Relaxed point defects in NiSb23O37H5 (P1)

Each is one defect in a periodic cell, named by the atoms that it adds and removes. Nearby atoms may have rearranged, and its site needn't be the most stable one. Unless it was free, the lattice is the bulk crystal's, which may come from another functional.

Sb in place of one O atom (H10Ni2O73Sb47, charge +2, atomic moments summing to 0.7 μB), loosely relaxed in r2SCAN+rVV10:
132
Lattice="-7.7461 -11.082 -0.0222 3.8555 -5.5059 11.7497 -7.7733 11.1014 0.0639" pbc="T T T"
O -3.758 -5.047 -0.001
Sb -5.585 -4.289 0.007
O -3.886 -0.86 0.027
H -10.929 -1.157 0.502
H -3.067 -0.986 0.56
H -4.94 -2.02 0.839
H -12.903 -1.896 0.951
O -5.143 -2.863 1.317
O -10.186 -2.69 1.309
O -6.25 -0.027 1.297
O -1.519 -0.043 1.334
O -9.076 0.252 1.299
O -12.988 -2.765 1.395
O -2.342 -3.029 1.496
O -14.067 -0.033 1.483
H -3.318 -3.032 1.627
H -11.096 -2.859 1.643
Sb -0.07 -1.284 1.796
Sb -7.767 -1.196 1.752
Sb -7.822 -6.918 2.135
Sb -7.65 4.121 2.072
Sb -3.87 4.307 2.166
Sb -4.009 -6.91 2.295
H -4.93 -0.671 2.317
O -9.252 -8.263 2.434
H -12.502 -0.548 2.417
O -6.099 2.887 2.397
O -6.313 -8.172 2.529
O -2.419 -5.731 2.549
O -10.147 -5.471 2.527
O -5.35 -5.453 2.453
O -5.298 5.655 2.501
Sb -9.237 1.776 2.967
H -4.15 -1.823 3.079
O -11.783 -0.734 3.051
H -11.773 -1.702 3.169
O -4.503 -0.922 3.159
O -7.674 0.769 3.656
Sb -2.002 -4.29 3.847
O -7.83 -10.35 3.88
Sb -5.676 -4.098 3.902
O -3.813 -3.484 3.9
Sb -1.91 1.537 3.934
Sb -5.829 1.596 3.914
O -7.704 4.944 3.91
Sb -6.034 -9.52 3.986
O -7.814 -6.129 3.96
Sb -9.79 -4.234 4.038
O -11.611 -3.429 4.017
O -3.893 3.531 4.023
Sb -5.693 6.862 4.035
O -3.971 -7.498 4.21
O -9.137 2.756 4.98
O -9.282 -8.252 5.383
O -5.456 -5.358 5.443
O -6.331 2.845 5.363
O -6.423 -8.261 5.461
O -10.182 -5.527 5.51
O -2.366 -5.476 5.45
Sb -10.726 1.516 5.485
O -5.359 5.547 5.509
Sb -7.806 4.096 5.707
Sb -7.856 -6.936 5.789
Sb -3.899 4.252 5.866
Sb -3.956 -6.501 5.988
Sb -3.85 -1.308 5.994
Sb -0.056 -1.18 6.019
Sb -11.718 -1.513 6.114
Sb -7.869 -0.995 6.056
O -5.364 -2.611 6.258
O -2.372 -2.618 6.33
O -6.302 -10.972 6.352
O -13.191 -2.791 6.416
O -10.155 -2.706 6.44
O -1.508 0.137 6.415
O -6.326 0.206 6.392
O -9.255 0.396 6.636
Ni -3.757 -8.385 7.578
O -3.89 -4.736 7.62
Sb -2.014 -3.962 7.729
Sb -5.737 -3.924 7.684
Sb -5.943 -9.682 7.799
O -0.021 -1.972 7.839
O -7.756 -1.87 7.821
O -3.923 -11.86 7.877
O -7.777 -8.9 7.872
O -11.636 -4.769 7.896
Sb 2.038 -4.092 7.87
Sb -9.808 -4.02 7.896
O -3.943 -0.642 7.866
Sb -5.834 1.389 7.889
Sb -1.873 1.419 7.871
Ni -3.877 2.843 7.892
O -7.656 2.252 7.987
Sb -1.702 -9.525 8.306
O -5.361 -13.895 9.347
O -6.293 -10.959 9.268
O -5.308 -2.771 9.285
O -2.4 -2.758 9.263
O -1.527 0.085 9.305
O -10.127 -2.745 9.398
O -6.27 0.117 9.352
O -9.212 0.018 9.52
Sb -3.873 -12.599 9.696
Sb -3.824 -1.441 9.672
Sb -7.68 -1.264 9.7
Sb -0.007 -1.183 9.658
Sb -7.772 -7.008 9.819
Sb -3.88 -6.901 9.849
Sb 0.138 -7.041 9.9
Sb -3.881 4.21 9.952
O -5.311 -5.55 10.063
O -1.342 -8.461 10.235
O -6.244 -8.248 10.187
O -2.385 -5.62 10.154
O 2.391 -5.608 10.229
O -9.21 -8.289 10.292
O -10.17 -5.572 10.294
O -6.229 2.763 10.403
Sb -5.659 -4.134 11.375
Sb -2.009 -4.267 11.583
O -3.82 -3.41 11.58
O -3.835 -14.544 11.686
O -7.711 -10.363 11.72
Sb -5.888 -9.563 11.655
O -3.932 -7.596 11.697
O -7.7 -6.182 11.655
Sb 2.088 -4.194 11.655
Sb -5.853 1.366 11.747
Sb -1.812 1.461 11.749
Sb -9.804 -4.271 11.766
O -3.889 3.451 11.786

Sb in place of one O atom (H10Ni2O73Sb47, charge +4, atomic moments summing to 0.8 μB), loosely relaxed in r2SCAN+rVV10:
132
Lattice="-7.7461 -11.082 -0.0222 3.8555 -5.5059 11.7497 -7.7733 11.1014 0.0639" pbc="T T T"
O -3.763 -5.023 0.023
O -4.083 -0.81 0.065
Sb -9.729 6.933 0.059
H -10.898 -0.779 0.425
H -3.262 -0.872 0.609
H -5.019 -2.019 0.868
H -12.68 -1.924 0.872
O -9.997 -2.854 1.154
O -9.362 -0.031 1.186
O -5.2 -2.874 1.331
O -12.74 -2.802 1.315
O -1.558 -0.01 1.316
O -2.387 -2.928 1.514
H -10.935 -2.846 1.481
O -14.099 -0.019 1.495
O -6.811 0.205 1.485
Sb -8.259 -1.621 1.607
H -3.358 -2.966 1.675
Sb -0.109 -1.258 1.794
Sb -7.77 -6.932 2.133
Sb -3.841 -6.825 2.258
Sb -3.678 4.198 2.267
Sb -8.278 1.507 2.414
Sb -7.142 4.619 2.388
O -9.319 -8.19 2.465
O -6.318 -8.218 2.493
O -10.115 -5.481 2.545
O -5.27 -5.468 2.473
H -12.657 -0.652 2.455
O -2.323 -5.597 2.563
H -5.709 -0.65 2.578
O -6.508 2.75 2.749
O -5.336 5.49 2.682
H -4.532 -1.597 3.025
H -11.833 -1.812 3.115
O -12.03 -0.859 3.177
O -5.212 -0.989 3.354
O -7.817 -10.364 3.849
Sb -6 -9.559 3.93
Sb -1.992 -4.166 3.904
Sb -5.666 -4.079 3.869
O -3.822 -3.396 3.939
O -7.796 -6.162 3.965
O -11.465 -3.466 3.988
O -7.533 0.619 4.03
Sb -1.881 1.525 3.952
Sb -9.665 -4.296 4.084
O -3.864 3.537 4.117
O -3.853 -7.47 4.164
O -7.61 5.211 4.183
Sb -5.561 7.037 4.285
Sb -5.76 1.501 4.47
O -8.934 2.919 4.956
Sb -10.475 1.697 5.109
O -9.244 -8.289 5.404
O -6.368 -8.312 5.438
O -5.412 -5.335 5.441
O -2.35 -5.404 5.471
O -10.093 -5.548 5.568
O -5.241 5.633 5.638
O -6.232 3.01 5.652
Sb -7.801 -6.986 5.793
Sb -3.911 -6.494 5.944
Sb -7.807 4.192 5.91
Sb -3.798 -1.37 5.974
Sb -0.057 -1.211 5.977
Sb -7.804 -1.018 5.992
Sb -3.842 4.271 5.962
Sb -11.588 -1.42 6.128
O -6.281 -11.035 6.302
O -13.044 -2.81 6.316
O -5.344 -2.61 6.26
O -2.333 -2.662 6.359
O -1.506 0.107 6.38
O -6.277 0.315 6.354
O -10.082 -2.691 6.451
O -9.196 0.362 6.532
Ni -3.72 -8.425 7.425
O -3.891 -4.768 7.647
Sb -5.739 -3.957 7.628
Sb -5.924 -9.688 7.675
O -7.76 -8.923 7.799
Sb 2.109 -4.077 7.847
Sb -2.013 -4.006 7.768
O 0.029 -1.995 7.797
O -7.656 -1.822 7.81
O -3.94 -0.715 7.845
Sb -1.854 1.395 7.845
O -3.883 -11.833 7.904
O -11.568 -4.757 7.936
Sb -9.744 -4.005 7.906
Ni -3.839 2.828 7.946
Sb -5.829 1.446 7.978
O -7.675 2.235 8.009
Sb -1.726 -9.606 8.161
O -6.324 -10.895 9.244
O -5.31 -13.862 9.308
O -5.273 -2.871 9.338
O -2.396 -2.804 9.323
O -1.532 0.032 9.269
O -10.043 -2.725 9.409
O -6.236 0.11 9.364
O -9.205 0.026 9.473
Sb 0.008 -1.218 9.612
Sb -3.803 -12.613 9.713
Sb -3.796 -1.433 9.658
Sb -7.682 -1.246 9.687
Sb -7.776 -7.008 9.756
Sb -3.934 -6.946 9.754
Sb 0.026 -7.048 9.922
O -5.395 -5.62 9.995
Sb -3.89 4.234 9.959
O -6.224 -8.245 10.096
O -1.414 -8.467 10.212
O -9.174 -8.339 10.211
O -2.492 -5.66 10.233
O 2.387 -5.584 10.215
O -10.165 -5.575 10.297
O -6.304 2.8 10.443
Sb -5.751 -4.077 11.151
Sb -5.877 -9.751 11.352
O -3.9 -7.753 11.563
O -7.844 -6.211 11.611
Sb 2.095 -4.165 11.617
O -3.824 -14.532 11.667
O -7.696 -10.455 11.656
Sb -1.752 -9.793 11.733
Sb -2.132 -4.339 11.65
O -3.952 -3.43 11.688
Sb -1.753 1.48 11.704
Sb -9.784 -4.281 11.777
O -3.877 3.459 11.792

Sb in place of one O atom (H10Ni2O73Sb47, charge -2, atomic moments summing to 0.4 μB), loosely relaxed in r2SCAN+rVV10:
132
Lattice="-7.7461 -11.082 -0.0222 3.8555 -5.5059 11.7497 -7.7733 11.1014 0.0639" pbc="T T T"
Sb -5.964 1.243 0.072
Sb -9.655 6.968 0.154
O -3.721 -4.678 0.487
Sb -5.517 -3.71 0.518
H -10.873 -0.904 0.465
H -2.948 -0.7 0.467
H -12.711 -1.968 0.847
H -4.495 -1.446 1.072
O -10.08 -2.901 1.305
O -12.87 -2.83 1.302
O -9.387 0.014 1.306
O -1.473 -0.024 1.28
O -6.471 -0.118 1.408
O -14.044 0.047 1.371
H -11.034 -2.95 1.544
O -4.352 -2.288 1.554
O -1.909 -2.866 1.673
H -2.886 -2.563 1.73
Sb -8.046 -1.345 1.708
Sb -0.007 -1.262 1.762
Sb -7.773 -6.929 2.071
Sb -3.85 -6.711 2.112
Sb -7.804 4.098 2.154
Sb -3.865 4.224 2.159
H -12.576 -0.624 2.317
O -9.23 -8.248 2.392
O -6.299 -8.202 2.398
O -5.304 5.579 2.427
O -10.135 -5.579 2.48
O -9.244 2.769 2.462
O -6.331 2.803 2.512
O -2.284 -5.6 2.604
O -5.28 -5.432 2.598
H -4.86 -1.83 3.027
O -11.951 -0.842 3.038
H -5.872 -0.749 2.952
H -11.882 -1.813 3.08
O -5.472 -1.329 3.636
O -7.743 -10.329 3.818
Sb -5.911 -9.505 3.847
O -7.77 -6.174 3.915
Sb -9.764 -4.295 3.948
O -11.578 -3.499 3.89
Sb -1.825 1.513 3.862
Sb -5.666 6.841 3.924
O -3.89 -7.589 3.951
Sb -1.964 -4.266 4.042
O -7.776 0.747 3.988
Sb -9.607 1.511 3.962
O -3.908 3.482 4.011
O -7.721 4.905 3.98
O -3.794 -3.529 4.067
Sb -5.956 1.576 4.055
Sb -5.647 -4.221 4.161
O -9.229 -8.291 5.322
O -6.329 -8.269 5.349
O -10.142 -5.579 5.426
O -9.249 2.843 5.391
O -5.316 5.539 5.39
O -2.343 -5.604 5.505
O -6.354 2.858 5.494
O -5.273 -5.577 5.57
Sb -7.787 -6.99 5.74
Sb -3.803 -6.914 5.799
Sb -7.828 4.143 5.818
Sb -3.881 4.253 5.85
Sb 0.009 -1.153 5.933
Sb -3.806 -1.468 5.952
Sb -11.685 -1.443 6.105
Sb -7.788 -1.168 6.163
O -6.264 -10.941 6.281
O -13.174 -2.803 6.269
O -5.271 -2.778 6.32
O -1.471 0.143 6.3
O -2.332 -2.758 6.374
O -10.198 -2.739 6.419
O -6.3 0.147 6.431
O -9.275 0.123 6.571
Sb 1.975 -4.236 7.594
Sb -5.915 -9.64 7.728
O -7.777 -8.874 7.726
O -11.689 -4.936 7.677
O -0.021 -1.914 7.745
Ni -3.868 -8.247 7.831
Sb -5.623 -4.052 7.818
O -3.798 -0.662 7.779
Sb -1.875 1.417 7.756
O -4.085 -11.921 7.887
O -3.779 -4.777 7.897
Sb -9.891 -4.059 7.871
Sb -1.962 -3.992 7.884
O -7.666 -1.993 7.949
Sb -5.917 1.366 7.931
Ni -3.905 2.804 7.86
Sb -1.887 -9.672 7.951
O -7.768 2.17 8.033
O -6.353 -10.896 9.185
O 2.142 -3.072 9.165
O -5.18 -2.7 9.222
O -1.503 0.13 9.23
O -10.515 -2.954 9.346
O -2.277 -2.658 9.328
O -6.11 0.047 9.377
Sb -3.77 -1.34 9.626
Sb -0.024 -1.191 9.577
Sb -4.218 -12.738 9.713
Sb -7.79 -6.97 9.802
Sb -3.864 -6.757 9.803
Sb 0.08 -7.021 9.905
Sb -7.256 -1.632 9.916
Sb -3.848 4.172 9.915
Sb -1.821 -11.24 10.241
O -9.209 -8.304 10.209
O -6.326 -8.255 10.155
O -10.114 -5.615 10.207
O 2.499 -5.615 10.19
O -5.345 -5.469 10.164
O -2.418 -5.479 10.258
O -6.27 2.833 10.539
O -1.393 -8.078 10.613
Sb -5.854 -9.63 11.491
Sb 2.081 -4.19 11.543
O -7.68 -10.43 11.636
O -4.035 -7.577 11.604
O 0.157 -5.928 11.637
Sb -9.798 -4.216 11.624
Sb -5.711 -4.113 11.632
O -3.836 -14.524 11.654
O -7.837 -6.279 11.689
O -3.879 -3.389 11.731
Sb -1.768 1.429 11.658
O -3.781 3.449 11.755

Sb in place of one O atom (H10Ni2O73Sb47, charge -4, atomic moments summing to 0.5 μB), loosely relaxed in r2SCAN+rVV10:
132
Lattice="-7.7461 -11.082 -0.0222 3.8555 -5.5059 11.7497 -7.7733 11.1014 0.0639" pbc="T T T"
Sb -5.977 1.225 0.029
Sb -9.651 6.919 0.102
H -2.96 -0.795 0.349
O -3.701 -4.676 0.512
Sb -5.515 -3.731 0.542
H -10.856 -0.867 0.491
H -12.68 -1.964 0.853
H -4.463 -1.453 1.037
O -10.082 -2.919 1.307
O -12.878 -2.825 1.301
O -9.397 -0.004 1.292
O -1.498 -0.048 1.252
O -6.467 -0.129 1.382
O -14.078 0.074 1.361
H -11.039 -2.968 1.537
O -4.304 -2.28 1.538
O -1.863 -2.899 1.634
H -2.834 -2.578 1.691
Sb -8.041 -1.353 1.677
Sb -0.018 -1.264 1.732
Sb -7.79 -6.917 2.047
Sb -3.871 -6.712 2.082
Sb -7.823 4.084 2.16
Sb -3.88 4.227 2.161
H -12.614 -0.618 2.315
O -9.246 -8.242 2.393
O -6.319 -8.189 2.39
O -5.306 5.593 2.426
O -10.152 -5.572 2.476
O -9.226 2.738 2.5
O -6.32 2.816 2.521
O -2.284 -5.627 2.613
O -5.277 -5.408 2.605
H -5.876 -0.751 2.945
H -4.84 -1.821 2.978
H -11.906 -1.801 3.081
O -12.006 -0.832 3.051
O -5.448 -1.332 3.609
O -7.746 -10.316 3.821
Sb -5.912 -9.487 3.833
O -3.915 -7.596 3.948
O -7.771 -6.165 3.902
Sb -9.759 -4.281 3.93
O -11.574 -3.482 3.88
Sb -1.826 1.521 3.862
Sb -5.661 6.856 3.917
Sb -1.952 -4.286 4.038
O -7.754 0.743 3.992
Sb -9.594 1.481 4.007
O -3.908 3.497 4.014
O -7.721 4.922 3.984
O -3.775 -3.533 4.069
Sb -5.948 1.588 4.07
Sb -5.629 -4.216 4.189
O -9.23 -8.271 5.311
O -6.338 -8.264 5.339
O -10.126 -5.565 5.406
O -9.26 2.866 5.382
O -5.299 5.565 5.38
O -2.334 -5.618 5.503
O -6.361 2.886 5.479
O -5.247 -5.598 5.572
Sb -7.783 -6.973 5.732
Sb -3.778 -6.953 5.807
Sb -7.841 4.149 5.826
Sb 0.029 -1.129 5.943
Sb -3.867 4.282 5.854
Sb -3.8 -1.474 5.959
Sb -11.657 -1.401 6.142
Sb -7.787 -1.142 6.186
O -6.249 -10.917 6.295
O -13.152 -2.761 6.315
O -5.249 -2.802 6.324
O -1.456 0.166 6.294
O -2.321 -2.758 6.382
O -10.19 -2.721 6.427
O -6.29 0.181 6.436
O -9.297 0.151 6.49
Sb 2.003 -4.234 7.603
Sb -5.915 -9.579 7.725
O -7.789 -8.834 7.7
O -11.655 -4.925 7.658
Sb -1.877 1.446 7.742
Ni -3.833 -8.288 7.841
Sb -5.616 -4.089 7.826
O -0.031 -1.875 7.756
O -3.778 -0.654 7.772
Ni -3.887 2.83 7.84
O -4.004 -11.885 7.936
O -3.76 -4.791 7.9
Sb -9.856 -4.012 7.903
Sb -1.96 -3.96 7.924
O -7.734 -1.91 7.986
Sb -5.884 1.37 7.969
Sb -1.877 -9.857 8.124
O -7.734 2.173 8.101
O -6.374 -10.849 9.168
O 2.116 -3.082 9.182
O -5.175 -2.723 9.193
O -1.502 0.187 9.233
O -2.308 -2.624 9.344
O -10.596 -2.972 9.361
O -6.019 0.046 9.39
Sb -3.868 -1.301 9.634
Sb -0.041 -1.148 9.586
Sb -4.253 -12.707 9.764
Sb 0.052 -7.136 9.799
Sb -7.789 -6.897 9.83
Sb -3.899 -6.764 9.759
Sb -3.81 4.191 9.886
Sb -7.301 -1.888 10.03
O -5.369 -5.458 10.149
O -9.208 -8.254 10.204
O -6.347 -8.226 10.151
O -10.096 -5.581 10.211
O 2.526 -5.608 10.151
O -2.428 -5.513 10.237
O -6.25 2.817 10.517
Sb -1.835 -11.517 10.606
O -1.383 -8.204 10.568
Sb -5.859 -9.613 11.461
O 0.157 -5.985 11.53
Sb 2.03 -4.223 11.51
O -7.693 -10.408 11.618
O -4.056 -7.583 11.573
Sb -9.827 -4.143 11.63
Sb -5.754 -4.083 11.638
Sb -1.777 1.462 11.629
O -3.904 -14.512 11.656
O -7.846 -6.294 11.74
O -3.889 -3.411 11.716
O -3.758 3.46 11.725

Sb in place of one H atom (H9Ni2O74Sb47, charge +2), loosely relaxed in r2SCAN+rVV10:
132
Lattice="-7.7461 -11.082 -0.0222 3.8555 -5.5059 11.7497 -7.7733 11.1014 0.0639" pbc="T T T"
Sb -1.803 1.162 0.041
O -11.584 -4.833 0.081
H -3.349 -1.276 0.388
H -10.874 -1.033 0.537
H -5.626 -1.988 0.845
H -12.65 -1.95 0.862
O -5.38 -2.889 1.164
H -4.366 -2.876 1.26
O -13.167 -2.679 1.309
O -2.881 -2.659 1.276
O -6.374 -0.226 1.337
O -10.058 -2.756 1.36
O -9.302 0.073 1.371
O -1.394 -0.198 1.456
O -13.992 0.043 1.493
Sb -8.025 -1.325 1.79
Sb -7.529 9.684 1.759
H -10.842 -2.962 1.902
Sb -7.739 -6.951 2.152
Sb -3.901 -6.859 2.161
H -5.059 -0.659 2.164
Sb -7.739 4.052 2.152
Sb -3.857 4.283 2.223
H -12.418 -0.611 2.367
O -9.171 -8.282 2.487
O -6.248 -8.227 2.497
O -2.367 -5.591 2.451
O -5.272 -5.483 2.527
O -9.211 2.78 2.509
O -6.286 2.776 2.539
O -10.11 -5.532 2.561
O -5.335 5.565 2.599
O -4.432 -0.803 2.928
Sb -2.756 -1.729 3.038
O -11.77 -0.834 3.059
H -11.81 -1.798 3.199
O -11.509 -3.469 3.909
O -3.634 -3.485 3.858
O -7.713 -10.322 4.015
Sb -5.89 -9.529 3.981
O -3.825 -7.602 4.01
O -7.754 -6.13 3.979
Sb -1.738 -4.615 4.028
Sb -5.557 -4.172 3.967
O -7.738 0.694 3.99
Sb -9.578 1.476 3.97
Sb -5.909 1.516 4.046
Sb -1.783 1.563 4.019
O -7.91 4.868 4.029
Sb -9.697 -4.311 4.075
O -3.832 3.484 4.061
Sb -5.59 6.877 4.074
O -9.158 -8.234 5.448
O -6.218 -8.159 5.409
O -6.28 2.874 5.443
O -2.392 -5.65 5.544
O -5.244 -5.439 5.46
O -9.181 2.712 5.514
O -5.282 5.57 5.541
O -10.138 -5.551 5.56
Sb -7.723 -6.925 5.818
Sb -3.95 -6.884 5.842
Sb -7.775 4.052 5.912
Sb -3.864 4.227 5.888
Sb 0.012 -1.132 6.045
Sb -11.585 -1.381 6.131
Sb -7.694 -1.152 6.056
Sb -3.81 -1.332 6.181
O -6.245 -10.945 6.423
O -13.055 -2.722 6.394
O -10.123 -2.714 6.438
O -2.37 -2.673 6.445
O -5.298 -2.648 6.402
O -9.22 0.078 6.463
O -1.488 0.131 6.469
O -6.241 0.161 6.471
Sb -1.821 -9.62 7.707
Sb 2.073 -4.019 7.827
O -7.731 2.225 7.85
O -3.84 -11.784 7.921
Sb -5.879 -9.678 7.888
O -7.717 -8.885 7.855
Ni -3.874 -8.261 7.857
O -3.854 -4.719 7.901
Sb -9.78 -3.992 7.91
Sb -5.67 -3.961 7.858
Sb -2.022 -3.98 7.892
O 0.028 -1.951 7.856
O -7.708 -1.901 7.894
Sb -5.869 1.449 7.927
Sb -1.819 1.44 7.927
Ni -3.861 2.839 7.899
O -11.61 -4.75 7.961
O -3.863 -0.624 8.002
O -5.391 -13.824 9.314
O -6.262 -10.961 9.348
O -10.133 -2.721 9.421
O -5.33 -2.699 9.388
O -2.333 -2.703 9.4
O -1.443 0.128 9.374
O -6.243 0.186 9.415
O -9.152 0.259 9.371
Sb -3.898 -12.597 9.718
Sb -0.042 -6.946 9.742
Sb -7.697 -1.162 9.707
Sb 0.019 -1.223 9.684
Sb -3.822 -1.451 9.804
Sb -7.76 -6.997 9.865
Sb -3.919 -6.825 9.871
Sb -3.879 4.306 9.858
O -9.203 -8.321 10.227
O -6.29 -8.278 10.242
O -1.519 -8.223 10.168
O -2.433 -5.551 10.234
O 2.423 -5.551 10.224
O -5.369 -5.516 10.241
O -10.123 -5.57 10.313
O -6.406 2.842 10.281
Sb -1.881 -9.82 11.252
Sb -5.885 -9.618 11.641
O -0.001 -6.143 11.578
O -3.88 -14.602 11.713
O -0.045 -10.409 11.678
O -3.982 -7.639 11.695
Sb -9.81 -4.196 11.739
Sb -5.691 -4.128 11.655
Sb -1.825 1.446 11.685
Sb -6.033 1.589 11.748
O -3.939 3.463 11.669
O -7.827 -6.336 11.768
Sb -2.065 -4.317 11.767
O -3.849 -3.425 11.751

Sb in place of one H atom (H9Ni2O74Sb47, charge +4), loosely relaxed in r2SCAN+rVV10:
132
Lattice="-7.7461 -11.082 -0.0222 3.8555 -5.5059 11.7497 -7.7733 11.1014 0.0639" pbc="T T T"
Sb -5.757 -4.182 0.042
Sb -9.814 -4.105 0.015
O -7.83 -2.178 0.042
Sb -1.996 -1.378 0.087
Sb -5.854 1.145 0.054
H -10.863 -0.969 0.555
H -12.897 -1.94 0.915
H -5.322 -1.927 1.083
O -2.382 -2.912 1.284
O -1.305 -0.003 1.31
O -13.033 -2.801 1.369
O -5.112 -2.844 1.369
O -6.263 -0.214 1.442
O -9.276 0.034 1.393
H -3.363 -2.902 1.485
O -10.242 -2.829 1.502
O -13.915 0.139 1.472
H -11.206 -2.898 1.696
Sb -7.913 -1.28 1.865
Sb -7.747 -6.879 2.152
Sb -3.896 -6.804 2.172
Sb -7.758 4.068 2.151
Sb -3.902 4.225 2.189
O -9.186 -8.238 2.429
Sb 0.246 -0.829 2.433
H -4.52 -0.604 2.35
O -6.246 -8.142 2.495
O -2.399 -5.566 2.527
O -10.209 -5.538 2.515
O -5.31 -5.426 2.47
O -9.238 2.779 2.466
O -6.3 2.752 2.513
O -5.374 5.542 2.493
H -12.611 -0.66 2.589
O -3.667 -0.852 2.748
H -3.804 -1.742 3.129
H -12.379 -1.983 3.404
O -12.822 -1.098 3.436
O -7.669 -10.332 3.707
O -7.775 0.657 3.914
Sb -9.599 1.473 3.919
Sb -1.859 1.588 3.923
Sb -5.726 -9.31 4.004
O -3.995 -7.584 4.046
O -7.757 -6.099 3.974
Sb -2.007 -4.274 3.971
Sb -9.865 -4.22 3.972
Sb -5.634 -4.172 3.998
O -11.722 -3.508 3.987
O -3.798 -3.426 3.956
Sb -5.947 1.48 4.001
O -3.897 3.453 4.044
O -7.702 4.843 3.985
Sb -5.786 6.731 4.034
O -9.171 -8.274 5.382
O -9.255 2.764 5.39
O -6.357 -8.206 5.482
O -2.367 -5.57 5.458
O -10.171 -5.541 5.469
O -5.308 -5.478 5.479
O -6.37 2.709 5.53
O -5.345 5.512 5.554
Sb -7.809 -6.887 5.798
Sb -7.834 4.07 5.818
Sb -3.876 -6.777 5.886
Sb -3.858 4.238 5.867
Sb -3.825 -1.412 6.045
Sb -7.768 -1.187 5.983
Sb -11.609 -1.397 6.057
Sb 0.07 -1.227 6.091
O -6.261 -10.938 6.379
O -10.13 -2.714 6.367
O -5.307 -2.713 6.352
O -2.319 -2.698 6.356
O -9.262 0.087 6.382
O -6.291 0.091 6.419
O -1.429 0.085 6.375
O -13.106 -2.676 6.469
Sb -1.921 -9.731 7.747
Sb -5.998 1.521 7.706
O -3.871 -11.773 7.834
Sb -5.941 -9.655 7.838
O -3.812 -4.768 7.831
Sb 2.125 -4.057 7.809
Sb -9.734 -3.985 7.824
Sb -5.644 -4.01 7.816
Sb -1.991 -3.993 7.81
O -7.719 -1.974 7.8
Sb -1.871 1.358 7.798
Ni -3.875 2.797 7.848
O -7.797 -8.902 7.913
Ni -3.905 -8.267 7.85
O -11.562 -4.745 7.909
O 0.055 -1.972 7.913
O -3.822 -0.69 7.891
O -7.861 2.188 7.871
O -6.257 -10.961 9.3
O -5.298 -2.75 9.337
O -10.006 -2.646 9.327
O -9.345 0.05 9.276
O -1.505 0.143 9.331
O -6.448 0.29 9.349
O -5.162 -13.949 9.437
O -2.307 -2.766 9.352
Sb -7.879 -1.269 9.61
Sb -3.705 -12.439 9.655
Sb -0.495 -6.926 9.726
Sb -3.789 -1.5 9.69
Sb -0.016 -1.131 9.712
Sb -7.728 -6.953 9.899
Sb -3.977 -6.964 9.936
Sb -3.472 4.115 9.862
O -1.623 -8.408 10.291
O -6.335 -8.264 10.349
O -2.337 -5.764 10.315
O -5.331 -5.568 10.262
O -10.026 -5.477 10.28
O -9.393 -8.115 10.363
O 2.544 -5.589 10.409
O -6.489 2.915 10.445
Sb -6.051 1.103 11.275
Sb 2.272 -3.794 11.383
O 0.071 -6.169 11.523
O -3.644 -14.358 11.69
O -0.092 -10.542 11.683
O -7.805 -10.373 11.692
Sb -9.648 -4.162 11.741
Sb -5.639 -4.155 11.665
O -3.779 -3.526 11.715
O -4.078 3.48 11.667
O -7.791 -6.216 11.77
Sb -1.894 1.436 11.75
